Relaxed point defects in Ti5Al2C3 (R-3m)

Each is one defect in a periodic cell, named by the atoms that it adds and removes. Nearby atoms may have rearranged, and its site needn't be the most stable one. Unless it was free, the lattice is the bulk crystal's, which may come from another functional.

One interstitial C atom (Al18C28Ti45), relaxed in r2SCAN with the lattice free:
91
Lattice="4.6047 -0.8844 -16.1522 0 -8.8587 -16.1514 0 -1.7687 -32.3044" pbc="T T T"
Ti 3.066 -10.609 -57.68
Al 3.09 -10.64 -53.127
Ti 3.081 -8.859 -50.839
C 1.543 -9.746 -49.764
C 3.081 -7.083 -49.764
Ti 1.544 -7.971 -48.479
Ti 3.089 -5.307 -48.447
C 3.081 -8.857 -47.194
Ti 1.556 -9.726 -46.117
Ti 3.071 -7.101 -46.117
Al 1.563 -7.982 -43.817
Al 2.878 -5.431 -43.814
Ti 1.559 -9.725 -41.528
Ti 0.01 -7.087 -41.534
Ti 3.068 -7.109 -41.527
Ti 1.518 -4.428 -41.529
C 0.01 -8.859 -40.384
C 3.081 -8.859 -40.37
C 1.544 -6.201 -40.383
C 3.078 -3.542 -40.435
Ti 3.096 -5.305 -39.28
Ti 1.542 -7.972 -39.238
Al 1.535 -9.756 -36.975
Al 0.01 -7.089 -36.968
Al 3.083 -7.074 -36.976
Al 1.553 -4.429 -36.975
Ti 1.544 -7.975 -34.687
Ti 0.01 -5.309 -34.68
Ti 3.076 -5.312 -34.682
Ti 1.541 -2.662 -34.68
C 0.01 -8.859 -33.609
C 3.081 -8.861 -33.612
C 1.544 -6.199 -33.611
C 0.01 -3.543 -33.589
C 3.077 -3.543 -33.61
Ti 0.01 -7.081 -32.325
Ti 3.08 -7.087 -32.327
Ti 1.535 -4.423 -32.295
Ti 0.01 -1.782 -32.296
Ti 3.075 -1.774 -32.325
C 1.543 -7.973 -31.042
C 0.01 -5.32 -30.993
C 3.081 -5.315 -31.034
C 1.549 -2.654 -30.993
Ti 0.01 -8.858 -29.964
Ti 3.069 -8.841 -29.965
Ti 1.554 -6.217 -29.965
Ti 3.101 -3.541 -29.964
Ti 0.01 -3.541 -29.788
Al 0.01 -7.132 -27.655
Al 3.061 -7.098 -27.665
Al 1.747 -4.547 -27.662
C 0.01 -3.543 -27.692
Al 3.122 -1.754 -27.657
Al 0.01 -1.537 -27.667
Ti 0.01 -3.547 -25.581
Ti 0.01 -8.862 -25.365
Ti 1.557 -6.225 -25.375
Ti 3.107 -3.544 -25.376
C 0.01 -5.319 -24.28
C 1.546 -2.658 -24.282
C 1.544 -7.975 -24.218
C 3.081 -5.317 -24.231
Ti 0.01 -7.082 -23.088
Ti 3.083 -7.088 -23.086
Ti 1.529 -4.42 -23.128
Ti 0.01 -1.793 -23.13
Ti 3.074 -1.776 -23.089
Al 0.01 -8.87 -20.819
Al 1.542 -6.19 -20.824
Al 0.01 -3.545 -20.834
Al 3.072 -3.545 -20.822
Ti 0.01 -7.093 -18.531
Ti 1.549 -4.428 -18.53
Ti 0.01 -1.774 -18.534
Ti 3.084 -1.778 -18.527
C 0.01 -5.317 -17.465
C 1.548 -2.659 -17.457
Ti 0.01 -3.545 -16.174
Ti 1.55 -0.89 -16.173
C 0.01 -7.088 -14.882
C 1.544 -4.431 -14.882
C 0.01 -1.771 -14.891
C 3.075 -1.77 -14.841
Ti 0.01 -5.315 -13.805
Ti 1.524 -2.657 -13.812
Al 0.01 -3.526 -11.512
Al 1.503 -0.869 -11.505
C 0.01 -1.773 -8.065
Ti 0.01 -3.549 -6.933
Ti 1.551 -0.892 -6.937
